Relaxed structures: BaZnTiSe4

Films of BaZnTiSe4 with (100) faces were cut to different thicknesses. Each has the bulk's composition, and bare surfaces. Indices refer to the conventional cell of the ordered crystal (P4/nbm). The in-plane lattice was held at the bulk's, and all atoms relaxed.

BaZnTiSe4 (P4/nbm), relaxed in PBEsol:
{"group": "P4/nbm", "origin": 2, "cell": {"a": 8.145, "c": 5.972}, "sites": [["Ba", "2a", 0.25, 0.25, 0], ["Se", "8m", 0.0846, 0.5846, 0.2412], ["Ti", "2c", 0.25, 0.75, 0], ["Zn", "2d", 0.25, 0.75, 0.5]]}

BaZnTiSe4 (P4/nbm), relaxed in r2SCAN+D3(BJ):
{"group": "P4/nbm", "origin": 2, "cell": {"a": 8.206, "c": 6.041}, "sites": [["Ba", "2a", 0.25, 0.25, 0], ["Se", "8m", 0.0867, 0.5867, 0.2422], ["Ti", "2c", 0.25, 0.75, 0], ["Zn", "2d", 0.25, 0.75, 0.5]]}

The (100) surface of BaZnTiSe4 (P4/nbm), 4.1 Å film, relaxed in HSE06:
7
Lattice="8.2949 0 0 0 6.1164 0 0 0 15.6941" pbc="T T F"
Se 6.842 1.438 6.596
Se 1.453 4.679 6.596
Ti 0 0 7.847
Ba 4.147 0 7.847
Zn 0 3.058 7.847
Se 1.453 1.438 9.098
Se 6.842 4.679 9.098

The (100) surface of BaZnTiSe4 (P4/nbm), 4.1 Å film, relaxed in PBEsol:
7
Lattice="8.1451 0 0 0 5.9723 0 0 0 15.6941" pbc="T T F"
Se 6.7 1.424 6.578
Se 1.445 4.549 6.578
Ti 0 0 7.847
Ba 4.073 0 7.847
Zn 0 2.986 7.847
Se 1.445 1.424 9.116
Se 6.7 4.549 9.116

The (100) surface of BaZnTiSe4 (P4/nbm), 4.1 Å film, relaxed in r2SCAN:
7
Lattice="8.288 0 0 0 6.0822 0 0 0 15.6941" pbc="T T F"
Se 6.838 1.448 6.59
Se 1.45 4.634 6.59
Ti 0 0 7.847
Ba 4.144 0 7.847
Zn 0 3.041 7.847
Se 1.45 1.448 9.104
Se 6.838 4.634 9.104

The (100) surface of BaZnTiSe4 (P4/nbm), 4.1 Å film, relaxed in r2SCAN+D3(BJ):
7
Lattice="8.2061 0 0 0 6.0405 0 0 0 15.6941" pbc="T T F"
Se 6.766 1.441 6.575
Se 1.44 4.599 6.575
Ti 0 0 7.847
Ba 4.103 0 7.847
Zn 0 3.02 7.847
Se 1.44 1.441 9.119
Se 6.766 4.599 9.119

The (100) surface of BaZnTiSe4 (P4/nbm), 8.1 Å film, relaxed in HSE06:
14
Lattice="8.2949 0 0 0 6.1164 0 0 0 19.7667" pbc="T T F"
Se 6.827 1.42 6.421
Se 1.468 4.696 6.421
Ti 0 0 7.634
Zn 0 3.058 7.614
Ba 4.147 0 8.061
Se 1.318 1.469 9.013
Se 6.977 4.648 9.013
Se 5.465 1.469 10.753
Se 2.83 4.648 10.753
Ba 0 0 11.706
Ti 4.147 0 12.132
Zn 4.147 3.058 12.152
Se 2.68 1.42 13.346
Se 5.615 4.696 13.346

The (100) surface of BaZnTiSe4 (P4/nbm), 8.1 Å film, relaxed in PBEsol:
14
Lattice="8.1451 0 0 0 5.9723 0 0 0 19.7667" pbc="T T F"
Se 6.688 1.41 6.479
Se 1.457 4.562 6.479
Ti 0 0 7.718
Zn 0 2.986 7.702
Ba 4.073 0 8.04
Se 1.327 1.453 9.098
Se 6.818 4.519 9.098
Se 5.399 1.453 10.668
Se 2.746 4.519 10.668
Ba 0 0 11.726
Ti 4.073 0 12.049
Zn 4.073 2.986 12.065
Se 2.616 1.41 13.288
Se 5.53 4.562 13.288

The (100) surface of BaZnTiSe4 (P4/nbm), 8.1 Å film, relaxed in r2SCAN:
14
Lattice="8.288 0 0 0 6.0822 0 0 0 19.7667" pbc="T T F"
Se 6.824 1.435 6.433
Se 1.465 4.647 6.433
Zn 0 3.041 7.642
Ti 0 0 7.652
Ba 4.144 0 8.039
Se 1.321 1.476 9.034
Se 6.967 4.606 9.034
Se 5.465 1.476 10.733
Se 2.823 4.606 10.733
Ba 0 0 11.728
Ti 4.144 0 12.114
Zn 4.144 3.041 12.125
Se 2.679 1.435 13.334
Se 5.609 4.647 13.334

The (100) surface of BaZnTiSe4 (P4/nbm), 8.1 Å film, relaxed in r2SCAN+D3(BJ):
14
Lattice="8.2061 0 0 0 6.0405 0 0 0 19.7667" pbc="T T F"
Se 6.748 1.428 6.443
Se 1.459 4.612 6.443
Ti 0 0 7.674
Zn 0 3.02 7.665
Ba 4.103 0 8.022
Se 1.318 1.472 9.058
Se 6.888 4.569 9.058
Se 5.421 1.472 10.709
Se 2.785 4.569 10.709
Ba 0 0 11.745
Ti 4.103 0 12.092
Zn 4.103 3.02 12.102
Se 2.645 1.428 13.323
Se 5.562 4.612 13.323

The (100) surface of BaZnTiSe4 (P4/nbm), 12.2 Å film, relaxed in HSE06:
21
Lattice="8.2949 0 0 0 6.1164 0 0 0 23.8393" pbc="T T F"
Se 6.85 1.423 6.439
Se 1.445 4.694 6.439
Ti 0 0 7.684
Zn 0 3.058 7.674
Ba 4.147 0 7.911
Se 1.33 1.463 9.05
Se 6.965 4.654 9.05
Se 5.494 1.457 10.593
Se 2.801 4.659 10.593
Ba 0 0 11.92
Ti 4.147 0 11.92
Zn 4.147 3.058 11.92
Se 2.801 1.457 13.247
Se 5.494 4.659 13.247
Se 6.965 1.463 14.79
Se 1.33 4.654 14.79
Ba 4.147 0 15.928
Ti 0 0 16.156
Zn 0 3.058 16.165
Se 1.445 1.423 17.4
Se 6.85 4.694 17.4

The (100) surface of BaZnTiSe4 (P4/nbm), 12.2 Å film, relaxed in PBEsol:
21
Lattice="8.1451 0 0 0 5.9723 0 0 0 23.8393" pbc="T T F"
Se 6.709 1.414 6.523
Se 1.436 4.558 6.523
Ti 0 0 7.786
Zn 0 2.986 7.78
Ba 4.073 0 7.962
Se 1.339 1.446 9.157
Se 6.806 4.526 9.157
Se 5.425 1.444 10.581
Se 2.72 4.529 10.581
Ba 0 0 11.92
Ti 4.073 0 11.92
Zn 4.073 2.986 11.92
Se 2.72 1.444 13.258
Se 5.425 4.529 13.258
Se 6.806 1.446 14.683
Se 1.339 4.526 14.683
Ba 4.073 0 15.877
Ti 0 0 16.054
Zn 0 2.986 16.059
Se 1.436 1.414 17.316
Se 6.709 4.558 17.316

The (100) surface of BaZnTiSe4 (P4/nbm), 12.2 Å film, relaxed in r2SCAN:
21
Lattice="8.288 0 0 0 6.0822 0 0 0 23.8393" pbc="T T F"
Se 6.844 1.438 6.446
Se 1.444 4.644 6.446
Ti 0 0 7.693
Zn 0 3.041 7.693
Ba 4.144 0 7.903
Se 1.332 1.469 9.063
Se 6.956 4.613 9.063
Se 5.491 1.468 10.589
Se 2.797 4.614 10.589
Ba 0 0 11.92
Ti 4.144 0 11.92
Zn 4.144 3.041 11.92
Se 2.797 1.468 13.25
Se 5.491 4.614 13.25
Se 6.956 1.469 14.776
Se 1.332 4.613 14.776
Ba 4.144 0 15.937
Ti 0 0 16.147
Zn 0 3.041 16.146
Se 1.444 1.438 17.393
Se 6.844 4.644 17.393

The (100) surface of BaZnTiSe4 (P4/nbm), 12.2 Å film, relaxed in r2SCAN+D3(BJ):
21
Lattice="8.2061 0 0 0 6.0405 0 0 0 23.8393" pbc="T T F"
Se 6.769 1.432 6.47
Se 1.437 4.608 6.47
Ti 0 0 7.727
Zn 0 3.02 7.729
Ba 4.103 0 7.915
Se 1.329 1.465 9.101
Se 6.877 4.575 9.101
Se 5.449 1.464 10.588
Se 2.757 4.576 10.588
Ba 0 0 11.92
Ti 4.103 0 11.92
Zn 4.103 3.02 11.92
Se 2.757 1.464 13.252
Se 5.449 4.576 13.252
Se 6.877 1.465 14.739
Se 1.329 4.575 14.739
Ba 4.103 0 15.924
Ti 0 0 16.113
Zn 0 3.02 16.11
Se 1.437 1.432 17.369
Se 6.769 4.608 17.369

The (100) surface of BaZnTiSe4 (P4/nbm), 16.3 Å film, relaxed in HSE06:
28
Lattice="8.2949 0 0 0 6.1164 0 0 0 27.9118" pbc="T T F"
Se 6.844 1.422 6.388
Se 1.451 4.695 6.388
Ti 0 0 7.624
Zn 0 3.058 7.612
Ba 4.147 0 7.905
Se 1.329 1.465 8.992
Se 6.966 4.652 8.992
Se 5.478 1.455 10.594
Se 2.817 4.661 10.594
Ba 0 0 11.81
Ti 4.147 0 11.945
Zn 4.147 3.058 11.944
Se 2.799 1.457 13.264
Se 5.496 4.66 13.264
Se 6.947 1.457 14.648
Se 1.348 4.66 14.648
Ti 0 0 15.967
Zn 0 3.058 15.968
Ba 4.147 0 16.102
Se 1.331 1.455 17.318
Se 6.964 4.661 17.318
Se 5.476 1.465 18.92
Se 2.819 4.652 18.92
Ba 0 0 20.006
Ti 4.147 0 20.288
Zn 4.147 3.058 20.3
Se 2.696 1.422 21.524
Se 5.599 4.695 21.524

The (100) surface of BaZnTiSe4 (P4/nbm), 16.3 Å film, relaxed in PBEsol:
28
Lattice="8.1451 0 0 0 5.9723 0 0 0 27.9118" pbc="T T F"
Se 6.704 1.413 6.512
Se 1.442 4.56 6.512
Ti 0 0 7.768
Zn 0 2.986 7.76
Ba 4.073 0 7.985
Se 1.338 1.448 9.14
Se 6.807 4.525 9.14
Se 5.411 1.443 10.61
Se 2.734 4.529 10.61
Ba 0 0 11.869
Ti 4.073 0 11.968
Zn 4.073 2.986 11.969
Se 2.716 1.441 13.301
Se 5.429 4.532 13.301
Se 6.788 1.441 14.611
Se 1.357 4.532 14.611
Ti 0 0 15.944
Zn 0 2.986 15.943
Ba 4.073 0 16.043
Se 1.338 1.443 17.302
Se 6.807 4.529 17.302
Se 5.411 1.448 18.772
Se 2.734 4.525 18.772
Ba 0 0 19.927
Ti 4.073 0 20.143
Zn 4.073 2.986 20.152
Se 2.631 1.413 21.4
Se 5.514 4.56 21.4

The (100) surface of BaZnTiSe4 (P4/nbm), 16.3 Å film, relaxed in r2SCAN:
28
Lattice="8.288 0 0 0 6.0822 0 0 0 27.9118" pbc="T T F"
Se 6.839 1.437 6.399
Se 1.449 4.645 6.399
Ti 0 0 7.639
Zn 0 3.041 7.636
Ba 4.144 0 7.896
Se 1.331 1.471 9.011
Se 6.957 4.611 9.011
Se 5.477 1.467 10.587
Se 2.811 4.615 10.587
Ba 0 0 11.82
Ti 4.144 0 11.939
Zn 4.144 3.041 11.939
Se 2.794 1.467 13.263
Se 5.494 4.616 13.263
Se 6.938 1.467 14.648
Se 1.35 4.616 14.648
Ti 0 0 15.973
Zn 0 3.041 15.973
Ba 4.144 0 16.092
Se 1.333 1.467 17.325
Se 6.955 4.615 17.325
Se 5.475 1.471 18.901
Se 2.813 4.611 18.901
Ba 0 0 20.016
Ti 4.144 0 20.273
Zn 4.144 3.041 20.275
Se 2.695 1.437 21.513
Se 5.593 4.645 21.513

The (100) surface of BaZnTiSe4 (P4/nbm), 16.3 Å film, relaxed in r2SCAN+D3(BJ):
28
Lattice="8.2061 0 0 0 6.0405 0 0 0 27.9118" pbc="T T F"
Se 6.764 1.431 6.443
Se 1.442 4.609 6.443
Ti 0 0 7.693
Zn 0 3.02 7.693
Ba 4.103 0 7.922
Se 1.328 1.467 9.068
Se 6.878 4.573 9.068
Se 5.435 1.464 10.6
Se 2.771 4.577 10.6
Ba 0 0 11.846
Ti 4.103 0 11.951
Zn 4.103 3.02 11.953
Se 2.754 1.462 13.277
Se 5.452 4.578 13.277
Se 6.857 1.462 14.634
Se 1.349 4.578 14.634
Ti 0 0 15.961
Zn 0 3.02 15.959
Ba 4.103 0 16.066
Se 1.332 1.464 17.312
Se 6.874 4.577 17.312
Se 5.431 1.467 18.843
Se 2.775 4.573 18.843
Ba 0 0 19.989
Ti 4.103 0 20.218
Zn 4.103 3.02 20.218
Se 2.661 1.431 21.469
Se 5.545 4.609 21.469
